Relaxed structures from a DFT study of CH4 adsorbed on amorphous Si2N2O with 1.7 NH2, 3.4 OH and 3.4 NH per nm²

They can include metastable forms and reference structures, such as a clean host or a free molecule. Learned potentials proposed many of the starting structures, and made any amorphous part.

A slab (CH28N38O18Si35), relaxed in r2SCAN+rVV10 with the first 43 atoms held:
120
Lattice="10.922 0 0 0.0679 10.7905 0 0 0 29" pbc="T T F"
H 0.708 9.594 5
H 10.115 7.177 5.79
N 0.896 10.101 5.853
H 7.609 5.787 5.981
H 4.85 7.588 6.139
H 3.106 3.447 6.18
H 0.412 4.178 6.151
H 6.426 8.573 6.28
H 3.903 5.499 6.486
H 7.761 3.693 6.649
O 9.733 1.228 6.785
H 4.053 0.94 6.923
N 7.094 8.241 6.956
Si 10.594 10.637 6.956
N 2.712 3.195 7.079
Si 4.576 6.609 7.206
Si 7.427 6.565 7.23
Si 10.137 7.73 7.165
N 9.49 9.339 7.226
N 7.232 0.273 7.261
Si 1.631 9.395 7.302
H 3.095 9.39 7.338
N 7.762 3.068 7.436
Si 1.142 3.917 7.402
H 6.286 0.528 7.525
Si 8.35 1.5 7.583
N 0.922 7.84 7.628
Si 3.59 1.934 7.909
Si 7.85 9.495 7.861
N 6.018 6.035 8.082
N 8.939 6.819 8.06
N 0.775 10.541 8.269
N 3.588 7.161 8.469
O 0.424 2.97 8.571
N 1.164 5.246 8.554
Si 1.85 6.815 8.665
O 4.874 2.335 8.835
O 2.588 1.441 9.069
Si 8.107 3.356 9.133
N 8.503 1.684 9.304
N 9.365 4.446 9.44
Si 9.002 6.091 9.548
Si 0.161 4.258 9.594
Si 1.458 0.44 9.607
N 7.651 9.657 9.614
Si 6.162 5.466 9.729
N 6.686 3.828 9.954
Si 3.834 7.178 10.187
Si 7.764 0.536 10.254
Si 5.567 2.564 10.29
O 10.337 6.606 10.291
N 2.103 7.256 10.347
O 2.45 10.036 10.27
N 7.523 6.31 10.389
O 4.796 5.892 10.499
N 0.431 1.041 10.883
N 6.265 1.107 10.967
O 4.39 8.379 11.137
Si 1.806 8.782 11.066
N 0.134 9.108 11.068
O 4.599 3.359 11.303
N 0.423 4.019 11.321
Si 7.957 9.214 11.328
Si 10.424 7.641 11.55
N 8.797 10.731 11.535
Si 10.465 10.613 11.676
Si 0.832 2.416 11.867
Si 8.002 6.417 12.031
N 8.826 7.917 11.973
N 2.45 2.228 12.329
N 6.637 9.342 12.433
Si 5.925 0.188 12.459
Si 3.678 3.372 12.604
Si 10.748 5.072 12.706
N 8.985 5.154 12.75
N 0.364 6.742 12.702
N 2.308 8.682 12.717
Si 3.985 8.979 12.656
N 4.311 10.688 12.764
O 3.175 4.821 13.103
O 10.897 2.147 13.26
N 6.88 6.457 13.297
O 10.723 10.466 13.303
Si 3.24 1.129 13.423
O 6.606 1.034 13.692
Si 6.445 8.102 13.716
Si 1.374 7.674 13.775
N 4.358 2.427 13.893
O 6.729 3.763 13.903
N 4.772 8.201 13.939
Si 7.717 5.054 13.98
Si 0.324 0.875 14.227
N 0.606 4.573 14.153
Si 6.009 2.379 14.39
H 4.241 7.461 14.393
N 2.006 0.682 14.521
H 0.33 3.685 14.541
Si 2.246 5.012 14.464
H 10.787 9.097 14.516
N 2.35 6.679 14.782
O 0.497 8.473 14.9
O 7.323 8.535 15.028
H 2.28 10.772 15.225
H 3.341 3.374 15.428
H 7.733 7.802 15.5
H 9.534 0.874 15.648
N 8.296 5.241 15.567
O 10.492 0.963 15.656
O 2.821 4.145 15.711
H 9.255 5.542 15.677
H 2.208 6.919 15.757
H 4.637 10.037 15.939
N 6.319 2.224 16.061
H 8.073 4.526 16.244
H 6.211 1.304 16.463
H 5.947 2.916 16.696
C 4.213 10.269 16.916
H 3.826 0.519 16.963
H 3.356 9.621 17.097
H 4.963 10.081 17.683

A slab (CH28N38O18Si35), relaxed in r2SCAN+rVV10 with the first 43 atoms held:
120
Lattice="10.922 0 0 0.0679 10.7905 0 0 0 29" pbc="T T F"
H 0.708 9.594 5
H 10.115 7.177 5.79
N 0.896 10.101 5.853
H 7.609 5.787 5.981
H 4.85 7.588 6.139
H 3.106 3.447 6.18
H 0.412 4.178 6.151
H 6.426 8.573 6.28
H 3.903 5.499 6.486
H 7.761 3.693 6.649
O 9.733 1.228 6.785
H 4.053 0.94 6.923
N 7.094 8.241 6.956
Si 10.594 10.637 6.956
N 2.712 3.195 7.079
Si 4.576 6.609 7.206
Si 7.427 6.565 7.23
Si 10.137 7.73 7.165
N 9.49 9.339 7.226
N 7.232 0.273 7.261
Si 1.631 9.395 7.302
H 3.095 9.39 7.338
N 7.762 3.068 7.436
Si 1.142 3.917 7.402
H 6.286 0.528 7.525
Si 8.35 1.5 7.583
N 0.922 7.84 7.628
Si 3.59 1.934 7.909
Si 7.85 9.495 7.861
N 6.018 6.035 8.082
N 8.939 6.819 8.06
N 0.775 10.541 8.269
N 3.588 7.161 8.469
O 0.424 2.97 8.571
N 1.164 5.246 8.554
Si 1.85 6.815 8.665
O 4.874 2.335 8.835
O 2.588 1.441 9.069
Si 8.107 3.356 9.133
N 8.503 1.684 9.304
N 9.365 4.446 9.44
Si 9.002 6.091 9.548
Si 0.161 4.258 9.594
Si 1.458 0.44 9.607
N 7.651 9.657 9.614
Si 6.162 5.466 9.729
N 6.686 3.828 9.954
Si 3.834 7.178 10.188
Si 7.764 0.536 10.254
Si 5.567 2.564 10.29
O 10.337 6.606 10.29
N 2.103 7.256 10.347
O 2.451 10.036 10.27
N 7.522 6.31 10.388
O 4.796 5.892 10.499
N 0.431 1.041 10.883
N 6.265 1.107 10.967
O 4.39 8.378 11.137
Si 1.806 8.782 11.066
N 0.134 9.108 11.068
O 4.599 3.359 11.303
N 0.422 4.019 11.321
Si 7.957 9.213 11.328
Si 10.424 7.641 11.55
N 8.798 10.731 11.535
Si 10.465 10.613 11.676
Si 0.832 2.416 11.867
Si 8.002 6.417 12.03
N 8.826 7.916 11.972
N 2.45 2.228 12.329
N 6.637 9.342 12.433
Si 5.925 0.188 12.459
Si 3.678 3.373 12.604
Si 10.748 5.072 12.706
N 0.364 6.742 12.702
N 2.308 8.682 12.717
Si 3.985 8.979 12.657
N 8.984 5.154 12.75
N 4.311 10.688 12.764
O 3.176 4.821 13.103
O 10.898 2.147 13.26
N 6.878 6.456 13.295
O 10.724 10.466 13.303
Si 3.241 1.129 13.423
O 6.607 1.034 13.692
Si 6.445 8.101 13.715
Si 1.374 7.675 13.775
N 4.359 2.427 13.893
O 6.731 3.762 13.906
N 4.772 8.201 13.94
Si 7.717 5.056 13.98
Si 0.324 0.875 14.228
N 0.606 4.573 14.153
Si 6.009 2.378 14.391
H 4.241 7.461 14.394
N 2.006 0.682 14.521
H 0.33 3.684 14.541
Si 2.246 5.012 14.464
H 10.785 9.096 14.516
N 2.349 6.68 14.782
O 0.496 8.473 14.9
O 7.325 8.533 15.027
H 2.281 10.774 15.226
H 3.341 3.375 15.428
H 7.729 7.797 15.5
H 9.535 0.873 15.648
N 8.295 5.247 15.567
O 10.493 0.963 15.656
O 2.822 4.145 15.712
H 9.254 5.55 15.676
H 2.208 6.919 15.757
H 4.619 10.003 15.964
N 6.318 2.219 16.062
H 8.073 4.533 16.246
H 6.216 1.296 16.461
H 5.944 2.906 16.7
C 4.191 10.265 16.933
H 3.839 0.525 16.959
H 3.31 9.649 17.115
H 4.925 10.065 17.712
